Relaxed crystal structures

BaY2SnSe6 (P-62m), relaxed in r2SCAN:
{"group": "P-62m", "cell": {"a": 6.829, "c": 8.28}, "sites": [["Ba", "1a", 0, 0, 0], ["Y", "2d", "1/3", "2/3", 0.5], ["Sn", "1b", 0, 0, 0.5], ["Se", "6i", 0.3235, 0, 0.2927]]}

BaY2SnSe6 (Pnnm), relaxed in r2SCAN:
{"group": "Pnnm", "cell": {"a": 14.634, "b": 17.688, "c": 4.094}, "sites": [["Ba", "4g", 0.2466, 0.4009, 0], ["Y", "4g", 0.4482, 0.2165, 0], ["Y", "4g", 0.1765, 0.1547, 0.5], ["Sn", "2a", 0, 0, 0], ["Sn", "2c", 0.5, 0, 0.5], ["Se", "4g", 0.1786, 0.037, 0], ["Se", "4g", 0.9782, 0.1028, 0.5], ["Se", "4g", 0.3778, 0.1096, 0.5], ["Se", "4g", 0.5757, 0.0853, 0], ["Se", "4g", 0.0928, 0.2467, 0], ["Se", "4g", 0.3177, 0.2735, 0.5]]}

BaY2SnSe6 (P21/m), relaxed in r2SCAN:
{"group": "P2_1/m", "cell": {"a": 11.517, "b": 4.138, "c": 12.288, "beta": 106.34}, "sites": [["Ba", "2e", 0.5578, 0.25, 0.1892], ["Y", "2e", 0.1696, 0.25, -0.0124], ["Y", "2e", 0.9584, 0.25, 0.332], ["Sn", "2e", 0.6553, 0.25, 0.581], ["Se", "2e", 0.4205, 0.25, 0.5832], ["Se", "2e", 0.3054, 0.25, 0.2747], ["Se", "2e", 0.88, 0.25, 0.5455], ["Se", "2e", 0.9963, 0.25, 0.1187], ["Se", "2e", 0.209, 0.25, 0.7592], ["Se", "2e", 0.649, 0.25, 0.9568]]}

BaY2SnSe6 (Pnma), relaxed in r2SCAN:
{"group": "Pnma", "cell": {"a": 12.76, "b": 12.221, "c": 15.082}, "sites": [["Ba", "8d", 0.7603, 0.5602, 0.6653], ["Sn", "4c", 0.4196, 0.25, 0.1018], ["Y", "8d", 0.4242, 0.5871, 0.1], ["Sn", "4c", 0.4356, 0.25, 0.6185], ["Y", "8d", 0.4347, 0.5848, 0.6024], ["Se", "4c", 0.2136, 0.25, 0.1686], ["Se", "8d", 0.205, 0.5876, 0.1474], ["Se", "4c", 0.1183, 0.25, 0.4641], ["Se", "8d", 0.1255, 0.5903, 0.4855], ["Se", "4c", 0.5014, 0.25, 0.787], ["Se", "8d", 0.5275, 0.5878, 0.7812], ["Se", "4c", 0.4071, 0.25, 0.435], ["Se", "8d", 0.4204, 0.5923, 0.418]]}

BaY2SnSe6 (Pnnm), relaxed in r2SCAN:
{"group": "Pnnm", "cell": {"a": 15.776, "b": 17.597, "c": 4.178}, "sites": [["Ba", "4g", 0.258, 0.386, 0], ["Y", "4g", 0.4984, 0.2112, 0], ["Sn", "4g", 0.1652, 0.1301, 0.5], ["Y", "2a", 0, 0, 0], ["Y", "2c", 0.5, 0, 0.5], ["Se", "4g", 0.1786, 0.0143, 0], ["Se", "4g", 0.9905, 0.111, 0.5], ["Se", "4g", 0.3794, 0.1254, 0.5], ["Se", "4g", 0.5958, 0.0683, 0], ["Se", "4g", 0.1184, 0.2537, 0], ["Se", "4g", 0.3819, 0.2606, 0.5]]}

BaY2SnSe6 (C2/m), relaxed in r2SCAN:
{"group": "C2/m", "cell": {"a": 21.692, "b": 4.089, "c": 14.686, "beta": 124.49}, "sites": [["Ba", "4i", 0.6221, 0, 0.3516], ["Y", "4i", 0.2147, 0, 0.7257], ["Y", "4i", 0.6368, 0, 0.9294], ["Sn", "2a", 0, 0, 0], ["Sn", "2d", 0, 0.5, 0.5], ["Se", "4i", 0.021, 0, 0.8356], ["Se", "4i", 0.6022, 0, 0.1005], ["Se", "4i", 0.6084, 0, 0.7106], ["Se", "4i", 0.0832, 0, 0.4909], ["Se", "4i", 0.2312, 0, 0.0839], ["Se", "4i", 0.7568, 0, 0.6343]]}

BaY2SnSe6 (Pmn21), relaxed in r2SCAN:
{"group": "Pmn2_1", "cell": {"a": 4.08, "b": 8.769, "c": 15.035}, "sites": [["Ba", "2a", 0, 0.1717, 0.828], ["Y", "2a", 0, 0.3976, 0.4494], ["Y", "2a", 0, 0.6586, 0.6725], ["Sn", "2a", 0, 0.9477, 0.0613], ["Se", "2a", 0, 0.1026, 0.2118], ["Se", "2a", 0, 0.8646, 0.5047], ["Se", "2a", 0, 0.8088, 0.9007], ["Se", "2a", 0, 0.5215, 0.2768], ["Se", "2a", 0, 0.4327, 0.0357], ["Se", "2a", 0, 0.2373, 0.6174]]}

BaY2SnSe6 (P-1), relaxed in r2SCAN:
{"group": "P-1", "cell": {"a": 10.268, "b": 8.059, "c": 8.316, "alpha": 91.19, "beta": 101.8, "gamma": 86.27}, "sites": [["Ba", "2i", 0.8111, 0.4479, 0.8087], ["Y", "2i", 0.173, 0.0503, 0.9169], ["Y", "2i", 0.1656, 0.0596, 0.4184], ["Sn", "2i", 0.4548, 0.1694, 0.2459], ["Se", "2i", 0.0095, 0.2182, 0.1218], ["Se", "2i", 0.0146, 0.2054, 0.6373], ["Se", "2i", 0.3333, 0.8959, 0.2097], ["Se", "2i", 0.2943, 0.8411, 0.689], ["Se", "2i", 0.3579, 0.3055, 0.9733], ["Se", "2i", 0.3568, 0.3064, 0.4748]]}

BaY2SnSe6 (P21/m), relaxed in r2SCAN:
{"group": "P2_1/m", "cell": {"a": 12.072, "b": 4.115, "c": 11.973, "beta": 108.73}, "sites": [["Ba", "2e", 0.5431, 0.25, 0.1948], ["Y", "2e", 0.1808, 0.25, 0.0027], ["Sn", "2e", 0.956, 0.25, 0.3284], ["Y", "2e", 0.654, 0.25, 0.5862], ["Se", "2e", 0.4173, 0.25, 0.5876], ["Se", "2e", 0.2886, 0.25, 0.2527], ["Se", "2e", 0.8943, 0.25, 0.5543], ["Se", "2e", 0.9868, 0.25, 0.116], ["Se", "2e", 0.1988, 0.25, 0.7554], ["Se", "2e", 0.6484, 0.25, 0.9802]]}

BaY2SnSe6 (Ima2), relaxed in r2SCAN:
{"group": "Ima2", "cell": {"a": 8.435, "b": 21.191, "c": 12.279}, "sites": [["Ba", "8c", 0.0019, 0.1664, 0], ["Y", "4a", 0, 0, 0.2245], ["Y", "4b", 0.25, 0.161, 0.3375], ["Y", "8c", 0.0016, 0.6389, 0.1348], ["Sn", "4b", 0.25, 0.0003, 0.8247], ["Sn", "4b", 0.25, 0.6664, 0.8333], ["Se", "4a", 0, 0, 0.6727], ["Se", "4a", 0, 0, 0.9699], ["Se", "4b", 0.25, 0.083, 0.1548], ["Se", "4b", 0.25, 0.1243, 0.7994], ["Se", "4b", 0.25, 0.214, 0.5455], ["Se", "4b", 0.25, 0.5901, 0.6602], ["Se", "4b", 0.25, 0.6235, 0.3014], ["Se", "4b", 0.25, 0.715, 0.033], ["Se", "8c", 0.0075, 0.7386, 0.7621], ["Se", "8c", 0.0172, 0.5857, 0.913]]}
